Relaxed surfaces of NaBiNiWO6 (P21)

Miller indices refer to the conventional cell with roughly a = 5.4 Å, b = 5.6 Å, c = 7.8 Å, beta = 90.2°. A slab's termination, or an adsorbate's site, needn't be the most stable one. Unless it was free, the lattice is the bulk crystal's, which may come from another functional.

A (001) slab with OH added as an adsorbate (4 Bi, 1 H, 4 Na, 4 Ni, 25 O and 4 W atoms, net moment 1 μB), relaxed in r2SCAN with the first 24 atoms held:
42
Lattice="5.5161 0 0 0 10.7798 0 0 0 22.757" pbc="T T F"
O 2.699 9.909 6.212
O 5.428 0.956 6.275
Bi 3.215 1.163 6.364
Bi 0.517 9.442 6.469
O 1.546 7.797 7.582
O 1.731 2.482 7.821
O 4.53 2.973 7.829
O 4.619 8.294 7.918
W 0.159 1.598 8.19
Ni 2.947 4.155 8.234
Ni 2.947 9.386 8.185
O 3.86 0.47 8.285
O 1.028 10.537 8.262
O 4.232 5.685 8.406
O 1.387 5.357 8.521
W 0.186 6.767 8.479
O 0.221 1.676 10.015
O 3.071 3.52 10.076
Na 2.832 6.708 10.107
Na 5.42 9.649 10.103
Na 2.662 1.142 10.154
Na 0.074 4.083 10.15
O 0.313 7.271 10.181
O 2.979 9.114 10.242
O 1.458 5.128 11.694
W 2.912 4.078 11.818
O 4.179 5.397 11.762
O 1.072 10.364 11.943
O 3.815 0.169 12.016
Ni 0.194 6.653 12.006
Ni 0.272 1.395 12.051
W 2.95 9.185 12.069
O 1.924 2.395 12.237
O 4.49 2.701 12.274
O 1.732 7.852 12.443
O 4.468 8.243 12.435
Bi 3.335 1.451 13.76
O 2.997 4.067 13.872
Bi 0.483 9.657 13.891
O 0.039 0.936 14.019
O 2.638 9.856 13.967
H 3.723 4.603 14.202

A (001) slab with OH added as an adsorbate (4 Bi, 1 H, 4 Na, 4 Ni, 25 O and 4 W atoms, net moment 1 μB), relaxed in r2SCAN with the first 24 atoms held:
42
Lattice="5.5161 0 0 0 10.7798 0 0 0 22.757" pbc="T T F"
O 2.699 9.909 6.212
O 5.428 0.956 6.275
Bi 3.215 1.163 6.364
Bi 0.517 9.442 6.469
O 1.546 7.797 7.582
O 1.731 2.482 7.821
O 4.53 2.973 7.829
O 4.619 8.294 7.918
W 0.159 1.598 8.19
Ni 2.947 4.155 8.234
Ni 2.947 9.386 8.185
O 3.86 0.47 8.285
O 1.028 10.537 8.262
O 4.232 5.685 8.406
O 1.387 5.357 8.521
W 0.186 6.767 8.479
O 0.221 1.676 10.015
O 3.071 3.52 10.076
Na 2.832 6.708 10.107
Na 5.42 9.649 10.103
Na 2.662 1.142 10.154
Na 0.074 4.083 10.15
O 0.313 7.271 10.181
O 2.979 9.114 10.242
O 1.518 5.181 11.709
O 4.191 5.472 11.654
W 2.945 4.051 11.764
O 3.758 0.317 11.971
Ni 0.187 6.64 12.046
O 1.095 10.362 11.974
Ni 0.181 1.418 12.076
W 2.895 9.235 12.058
O 1.834 2.59 12.338
O 1.747 7.855 12.379
O 4.498 8.411 12.391
O 4.303 3.057 12.7
Bi 3.278 1.354 13.796
H 5.318 5.321 13.809
O 0.081 6.248 13.783
Bi 0.437 9.588 13.889
O 5.417 0.867 14.037
O 2.673 9.86 13.969

A (001) slab with OH added as an adsorbate (4 Bi, 1 H, 4 Na, 4 Ni, 25 O and 4 W atoms, net moment 1 μB), relaxed in r2SCAN with the first 24 atoms held:
42
Lattice="5.5161 0 0 0 10.7798 0 0 0 22.757" pbc="T T F"
O 2.699 9.909 6.212
O 5.428 0.956 6.275
Bi 3.215 1.163 6.364
Bi 0.517 9.442 6.469
O 1.546 7.797 7.582
O 1.731 2.482 7.821
O 4.53 2.973 7.829
O 4.619 8.294 7.918
W 0.159 1.598 8.19
Ni 2.947 4.155 8.234
Ni 2.947 9.386 8.185
O 3.86 0.47 8.285
O 1.028 10.537 8.262
O 4.232 5.685 8.406
O 1.387 5.357 8.521
W 0.186 6.767 8.479
O 0.221 1.676 10.015
O 3.071 3.52 10.076
Na 2.832 6.708 10.107
Na 5.42 9.649 10.103
Na 2.662 1.142 10.154
Na 0.074 4.083 10.15
O 0.313 7.271 10.181
O 2.979 9.114 10.242
O 4.126 5.45 11.709
O 1.256 10.492 11.703
W 2.938 4.045 11.778
O 1.461 5.109 11.885
O 3.875 0.293 12.015
Ni 0.152 6.693 12.038
Ni 0.308 1.224 12.055
W 2.905 9.185 12.077
O 1.854 2.46 12.334
O 1.7 7.892 12.41
O 4.423 8.28 12.422
O 4.275 3.061 12.725
Bi 3.32 1.381 13.781
O 0.056 0.874 14.022
O 2.608 9.893 13.951
Bi 0.612 9.742 14.661
O 1.232 10.557 16.474
H 0.851 0.656 16.577

A (001) slab (4 Bi, 4 Na, 4 Ni, 24 O and 4 W atoms), relaxed in r2SCAN with the first 24 atoms held:
40
Lattice="5.5161 0 0 0 10.7798 0 0 0 22.757" pbc="T T F"
O 2.699 9.909 6.212
O 5.428 0.956 6.275
Bi 3.215 1.163 6.364
Bi 0.517 9.442 6.469
O 1.546 7.797 7.582
O 1.731 2.482 7.821
O 4.53 2.973 7.829
O 4.619 8.294 7.918
W 0.159 1.598 8.19
Ni 2.947 4.155 8.234
Ni 2.947 9.386 8.185
O 3.86 0.47 8.285
O 1.028 10.537 8.262
O 4.232 5.685 8.406
O 1.387 5.357 8.521
W 0.186 6.767 8.479
O 0.221 1.676 10.015
O 3.071 3.52 10.076
Na 2.832 6.708 10.107
Na 5.42 9.649 10.103
Na 2.662 1.142 10.154
Na 0.074 4.083 10.15
O 0.313 7.271 10.181
O 2.979 9.114 10.242
O 4.147 5.433 11.735
W 2.945 4.024 11.777
O 1.475 5.107 11.85
O 3.785 0.253 11.996
Ni 0.189 6.636 12.022
O 1.101 10.32 11.971
Ni 0.19 1.405 12.07
W 2.917 9.193 12.067
O 1.862 2.498 12.339
O 1.77 7.82 12.432
O 4.486 8.305 12.435
O 4.306 2.991 12.67
Bi 3.277 1.346 13.791
Bi 0.458 9.627 13.893
O 5.457 0.882 14.042
O 2.67 9.838 13.984

A (001) slab (4 Bi, 4 Na, 4 Ni, 24 O and 4 W atoms), relaxed in HSE06+D4 with the first 24 atoms held:
40
Lattice="5.5161 0 0 0 10.7798 0 0 0 22.757" pbc="T T F"
O 2.699 9.909 6.212
O 5.428 0.956 6.275
Bi 3.215 1.163 6.364
Bi 0.517 9.442 6.469
O 1.546 7.797 7.582
O 1.731 2.482 7.821
O 4.53 2.973 7.829
O 4.619 8.294 7.918
W 0.159 1.598 8.19
Ni 2.947 4.155 8.234
Ni 2.947 9.386 8.185
O 3.86 0.47 8.285
O 1.028 10.537 8.262
O 4.232 5.685 8.406
O 1.387 5.357 8.521
W 0.186 6.767 8.479
O 0.221 1.676 10.015
O 3.071 3.52 10.076
Na 2.832 6.708 10.107
Na 5.42 9.649 10.103
Na 2.662 1.142 10.154
Na 0.074 4.083 10.15
O 0.313 7.271 10.181
O 2.979 9.114 10.242
O 4.144 5.409 11.74
W 2.943 4.013 11.768
O 1.491 5.097 11.848
O 3.769 0.248 11.981
Ni 0.187 6.624 12.025
O 1.099 10.317 11.956
Ni 0.196 1.408 12.063
W 2.913 9.194 12.056
O 1.867 2.504 12.332
O 1.769 7.834 12.417
O 4.468 8.313 12.425
O 4.295 2.982 12.663
Bi 3.284 1.34 13.76
Bi 0.462 9.631 13.859
O 5.44 0.864 14.032
O 2.657 9.84 13.956

A (001) slab with OH added as an adsorbate (4 Bi, 1 H, 4 Na, 4 Ni, 25 O and 4 W atoms, net moment 1 μB), relaxed in HSE06+D4 with the first 24 atoms held:
42
Lattice="5.5161 0 0 0 10.7798 0 0 0 22.757" pbc="T T F"
O 2.699 9.909 6.212
O 5.428 0.956 6.275
Bi 3.215 1.163 6.364
Bi 0.517 9.442 6.469
O 1.546 7.797 7.582
O 1.731 2.482 7.821
O 4.53 2.973 7.829
O 4.619 8.294 7.918
W 0.159 1.598 8.19
Ni 2.947 4.155 8.234
Ni 2.947 9.386 8.185
O 3.86 0.47 8.285
O 1.028 10.537 8.262
O 4.232 5.685 8.406
O 1.387 5.357 8.521
W 0.186 6.767 8.479
O 0.221 1.676 10.015
O 3.071 3.52 10.076
Na 2.832 6.708 10.107
Na 5.42 9.649 10.103
Na 2.662 1.142 10.154
Na 0.074 4.083 10.15
O 0.313 7.271 10.181
O 2.979 9.114 10.242
O 1.51 5.152 11.671
W 2.935 4.082 11.79
O 4.203 5.39 11.752
O 1.058 10.421 11.852
O 3.807 0.176 11.959
Ni 0.224 1.347 11.961
Ni 0.202 6.656 12.007
W 2.973 9.235 12.054
O 1.959 2.423 12.201
O 4.556 2.744 12.296
O 4.434 8.251 12.423
O 1.668 7.969 12.46
Bi 3.344 1.59 13.667
O 0.11 0.993 13.775
Bi 0.52 9.676 13.798
O 2.989 4.063 13.864
O 2.629 9.903 13.914
H 3.753 4.552 14.175
